Relaxed structures: In(101) on LaScO3(001) (orthorhombic perovskite structure)

The metal film is strained to fit the substrate, and the learned potential PET-MAD placed it. DFT then relaxed the substrate's upper half and the film's two nearest planes, with the rest of the film rigid.

The strained film alone (40 In atoms), relaxed in r2SCAN+rVV10:
40
Lattice="5.7757 0 0 0 16.1427 0 0 0 32.0944" pbc="T T F"
In 1.23 0.348 18.414
In 4.172 1.978 18.384
In 4.111 5.23 18.373
In 1.245 6.828 18.423
In 4.139 8.461 18.426
In 1.238 10.063 18.432
In 4.128 11.684 18.447
In 1.232 13.287 18.407
In 4.123 14.902 18.413
In 1.223 3.611 18.456
In 3.015 3.601 21.132
In 2.982 6.821 21.138
In 0.118 14.895 21.125
In 3.026 0.38 21.166
In 0.125 1.99 21.173
In 0.103 5.227 21.155
In 0.079 8.438 21.155
In 2.946 10.051 21.157
In 0.082 11.682 21.155
In 2.991 13.292 21.181
In 5.285 0.373 23.87
In 2.397 1.988 23.87
In 5.285 3.602 23.87
In 2.397 5.216 23.87
In 5.285 6.831 23.87
In 2.397 8.445 23.87
In 5.285 10.059 23.87
In 2.397 11.673 23.87
In 5.285 13.288 23.87
In 2.397 14.902 23.87
In 1.248 0.373 26.569
In 4.136 1.988 26.569
In 1.248 3.602 26.569
In 4.136 5.216 26.569
In 1.248 6.831 26.569
In 4.136 8.445 26.569
In 1.248 10.059 26.569
In 4.136 11.673 26.569
In 1.248 13.288 26.569
In 4.136 14.902 26.569

The substrate's slab alone (16 La, 48 O and 16 Sc atoms), relaxed in r2SCAN+rVV10:
80
Lattice="5.7757 0 0 0 16.1427 0 0 0 32.0944" pbc="T T F"
O 3.713 4.114 5.5
O 3.713 8.003 5.502
O 3.713 12.186 5.5
O 3.713 16.075 5.502
O 0.271 2.022 5.806
O 0.271 10.094 5.806
La 2.684 2.023 6.149
La 2.684 10.095 6.149
La 2.697 6.058 6.321
La 2.697 14.129 6.321
Sc 5.529 0.083 6.372
Sc 5.529 3.96 6.371
Sc 5.529 8.155 6.372
Sc 5.529 12.032 6.371
O 0.149 6.058 6.53
O 0.149 14.13 6.53
O 1.63 0.295 7.516
O 1.631 3.757 7.514
O 1.63 8.366 7.516
O 1.631 11.828 7.514
O 4.667 0.357 8.128
O 4.666 3.684 8.126
O 4.667 8.428 8.128
O 4.666 11.755 8.126
O 3.124 6.056 8.607
O 3.124 14.128 8.607
Sc 2.877 -0.001 9.166
La 0.253 2.021 9.157
Sc 2.877 4.042 9.165
La 5.584 6.056 9.18
Sc 2.877 8.07 9.166
La 0.253 10.093 9.157
Sc 2.877 12.114 9.165
La 5.584 14.127 9.18
O 2.703 2.02 9.693
O 2.703 10.092 9.693
O 1.18 4.453 10.339
O 1.18 7.654 10.339
O 1.18 12.525 10.339
O 1.18 15.725 10.339
O 4.077 4.5 10.844
O 4.076 7.611 10.845
O 4.077 12.572 10.844
O 4.076 15.682 10.845
O 5.571 2.019 11.5
O 5.571 10.091 11.5
Sc 5.756 4.046 12.024
La 2.694 6.055 12.012
Sc 5.756 8.064 12.024
Sc 5.756 12.118 12.024
La 2.694 14.127 12.012
Sc 5.756 16.136 12.024
La 3.129 2.02 12.051
La 3.129 10.092 12.051
O 0.239 6.055 12.599
O 0.239 14.127 12.599
O 1.762 0.365 13.073
O 1.761 3.674 13.074
O 1.762 8.436 13.073
O 1.761 11.745 13.074
O 4.498 0.292 13.664
O 4.497 3.746 13.662
O 4.498 8.363 13.664
O 4.497 11.817 13.662
O 3.03 6.055 14.688
O 3.03 14.126 14.688
Sc 2.63 0.08 14.826
Sc 2.63 3.959 14.827
Sc 2.63 8.152 14.826
Sc 2.63 12.03 14.827
La 5.578 6.056 14.879
La 5.578 14.127 14.879
La 5.567 2.019 15.023
La 5.567 10.091 15.023
O 3.154 2.019 15.382
O 3.154 10.091 15.382
O 0.811 4.107 15.689
O 0.812 8.003 15.69
O 0.811 12.178 15.689
O 0.812 16.075 15.69

The strained film alone (40 In atoms), relaxed in r2SCAN+rVV10:
40
Lattice="5.7757 0 0 0 16.1427 0 0 0 32.0944" pbc="T T F"
In 1.929 0.266 17.581
In 4.816 1.88 17.581
In 1.929 3.494 17.581
In 4.816 5.109 17.581
In 1.929 6.723 17.581
In 4.816 8.337 17.581
In 1.929 9.951 17.581
In 4.816 11.566 17.581
In 1.929 13.18 17.581
In 4.816 14.794 17.581
In 3.642 0.268 20.335
In 0.754 1.882 20.335
In 3.642 3.496 20.335
In 0.754 5.111 20.335
In 3.642 6.725 20.335
In 0.754 8.339 20.335
In 3.642 9.954 20.335
In 0.754 11.568 20.335
In 3.642 13.182 20.335
In 0.754 14.796 20.335
In 5.451 0.267 23.056
In 2.563 1.881 23.056
In 5.451 3.495 23.056
In 2.563 5.11 23.056
In 5.451 6.724 23.056
In 2.563 8.338 23.056
In 5.451 9.952 23.056
In 2.563 11.567 23.056
In 5.451 13.181 23.056
In 2.563 14.795 23.056
In 1.414 0.267 25.755
In 4.302 1.881 25.755
In 1.414 3.495 25.755
In 4.302 5.11 25.755
In 1.414 6.724 25.755
In 4.302 8.338 25.755
In 1.414 9.953 25.755
In 4.302 11.567 25.755
In 1.414 13.181 25.755
In 4.302 14.795 25.755
